Relaxed surfaces of PtNi2 (Immm)

Miller indices refer to the conventional cell with roughly a = 2.7 Å, b = 7.7 Å, c = 3.6 Å. A slab's termination, or an adsorbate's site, needn't be the most stable one. Unless it was free, the lattice is the bulk crystal's, which may come from another functional.

A (101) slab (10 Ni and 5 Pt atoms, net moment 10.7 μB), relaxed in r2SCAN:
15
Lattice="4.4576 0 0 -2.2288 3.8843 0 0 0 22.7585" pbc="T T F"
Pt 4.43 0 7.101
Ni 2.154 1.324 7.159
Ni -0.074 2.56 7.159
Pt 2.841 0 9.25
Ni 0.612 1.322 9.251
Ni 2.841 2.562 9.251
Pt 1.282 0 11.379
Ni 3.511 1.33 11.379
Ni 1.282 2.554 11.379
Pt 4.181 0 13.509
Ni 1.952 1.322 13.508
Ni -0.277 2.562 13.508
Ni 0.41 1.324 15.599
Ni 2.639 2.56 15.599
Pt 2.591 0 15.657

A (031) slab (10 Ni and 5 Pt atoms, net moment 10.7 μB), relaxed in r2SCAN:
15
Lattice="2.6604 0 0 1.3302 6.6235 0 0 0 22.6605" pbc="T T F"
Pt 1.33 0.82 7.129
Ni 2.66 3.053 7.146
Ni 1.33 5.223 7.174
Ni 2.66 1.506 9.241
Pt 1.33 3.731 9.241
Ni 2.66 5.949 9.197
Pt 0 0 11.33
Ni 1.33 2.215 11.297
Ni 2.66 4.409 11.363
Pt 2.66 2.893 13.42
Ni 1.33 5.118 13.42
Ni 1.33 0.675 13.463
Ni 2.66 1.401 15.486
Ni 1.33 3.571 15.514
Pt 2.66 5.804 15.532

A (011) slab (8 Ni and 4 Pt atoms, net moment 8.2 μB), relaxed in r2SCAN:
12
Lattice="2.6604 0 0 1.3302 4.2762 0 0 0 26.1065" pbc="T T F"
Ni 2.66 2.329 7.315
Pt 2.66 0.002 8.079
Ni 1.33 1.922 9.29
Ni 2.66 3.827 10.324
Pt 2.66 1.495 11.433
Ni 1.33 3.451 12.482
Ni 1.33 1.037 13.625
Pt 2.66 2.992 14.674
Ni 2.66 0.66 15.782
Ni 1.33 2.566 16.816
Pt 1.33 0.209 18.027
Ni 2.66 2.158 18.791

A (010) slab (8 Ni and 4 Pt atoms, net moment 8.5 μB), relaxed in r2SCAN:
12
Lattice="2.6604 0 0 0 3.5767 0 0 0 28.5247" pbc="T T F"
Ni 0 0 7.22
Pt 1.33 1.788 8.384
Ni 0 0 9.778
Ni 1.33 1.788 10.993
Pt 0 0 12.312
Ni 1.33 1.788 13.652
Ni 0 0 14.873
Pt 1.33 1.788 16.212
Ni 0 0 17.532
Ni 1.33 1.788 18.747
Pt 0 0 20.141
Ni 1.33 1.788 21.305
